Relaxed surfaces of Cu2MgSiS4 (I-42m)

Miller indices refer to the conventional cell with roughly a = 5.4 Å, c = 10.2 Å. A slab's termination, or an adsorbate's site, needn't be the most stable one. Unless it was free, the lattice is the bulk crystal's, which may come from another functional.

A (105) slab (12 Cu, 6 Mg, 24 S and 6 Si atoms), relaxed in r2SCAN+rVV10 with the first 20 atoms held:
48
Lattice="5.3782 0 0 -2.6891 14.3757 0 0 0 26.9867" pbc="T T F"
S 4.167 1.121 11.168
Si 2.689 11.146 11.442
S 1.478 6.794 11.716
Cu 2.689 2.7 11.918
S -1.478 12.733 12.214
Mg 0 8.63 12.394
S 3.901 4.528 12.573
Cu 0 0.185 12.869
S 1.478 10.467 13.072
Si 2.689 6.115 13.345
S 1.478 1.764 13.619
Cu 0 12.046 13.821
S 3.901 7.703 14.117
Mg 0 3.6 14.297
S 1.212 13.873 14.476
Cu 2.689 9.53 14.773
S 1.478 5.436 14.975
Si 2.689 1.085 15.248
S -1.212 11.109 15.522
Cu 0 7.015 15.724
S 4.381 2.581 7.853
Cu 2.732 1.274 8.109
S 1.117 0.07 8.766
S -0.924 6.272 8.903
Mg 3.152 4.339 9.095
Si 0.06 1.776 9.534
S 1.644 11.893 9.714
Cu 0.037 10.531 9.924
S 1.195 3.423 10.336
Cu 3.112 7.174 10.306
Mg 0.028 13.632 10.474
S -1.612 9.429 10.665
Cu -0.182 5.346 10.834
S 3.837 2.742 16.011
Mg 2.713 13.004 16.211
S 1.243 8.845 16.387
Cu 2.422 4.439 16.829
S 1.549 0.408 16.907
Cu 0.282 2.241 17.133
Si 0.037 10.461 17.161
S 4.171 5.965 17.375
S 1.097 12.171 17.914
Mg 2.839 7.954 18.12
Si 0.548 5.556 18.472
S 1.243 3.617 18.581
Cu 2.732 11.004 18.594
S -0.995 9.702 18.888
S 1.303 6.962 19.722

A (323) slab (16 Cu, 8 Mg, 32 S and 8 Si atoms), relaxed in r2SCAN+rVV10 with the first 25 atoms held:
64
Lattice="9.9091 0 0 -3.7634 10.8753 0 0 0 25.7264" pbc="T T F"
Si 8.45 0.825 10.915
S 4.03 9.673 11.124
Cu 4.955 1.995 11.256
Mg 1.46 3.165 11.598
S 0.306 10.786 11.591
S 0.515 0.906 11.739
S 7.133 2.169 11.936
Cu 7.874 4.335 11.939
Si 4.379 5.505 12.28
S 3.722 3.478 12.49
Cu 0.884 6.675 12.622
S -0.001 4.591 12.956
Mg -2.611 7.845 12.963
S 6.353 5.586 13.105
S 3.062 6.849 13.301
Cu 3.803 9.015 13.304
Si 0.308 10.185 13.646
S -0.349 8.158 13.855
Cu 0.576 0.48 13.987
Mg 6.99 1.65 14.328
S 5.837 9.271 14.322
S 2.282 10.266 14.47
S 2.754 0.654 14.667
Cu 3.495 2.82 14.67
Si 0 3.99 15.011
S -1.209 7.502 7.411
Cu -0.111 9.456 7.733
S 2.069 9.559 7.68
S 2.089 0.17 8.039
Cu 6.441 0.649 8.334
S 8.505 1.288 8.869
Si 2.845 1.846 8.926
S 4.924 2.217 8.882
Cu -0.54 3.296 9.146
S 1.649 3.618 9.141
Si -1.116 7.097 9.383
Mg 5.926 4.252 9.666
S 8.154 5.028 9.76
Cu 2.305 5.638 9.754
Mg 1.793 9.375 10.012
S 4.453 6.095 10.212
Cu -1.646 10.748 10.296
S 0.82 7.126 10.396
Cu 5.425 8.122 10.404
S -2.333 8.466 10.593
S -0.671 1.945 15.236
Cu 6.693 5.919 15.203
S 5.466 2.946 15.826
Mg 2.678 6.47 15.778
S 1.936 4.091 15.861
S -1.249 5.339 16.127
Cu -0.575 7.499 16.075
Si 5.838 8.673 16.423
S 5.108 6.594 16.647
Mg -0.427 10.053 16.642
Cu 2.391 10.1 16.908
S 1.405 8.019 17.101
Cu 8.296 1.154 17.153
Si 5.97 1.608 17.43
Mg 6.692 4.562 17.366
S -2.198 8.6 17.374
S 4.573 9.883 17.64
S 4.592 0.386 18.335
S 7.304 2.625 18.706
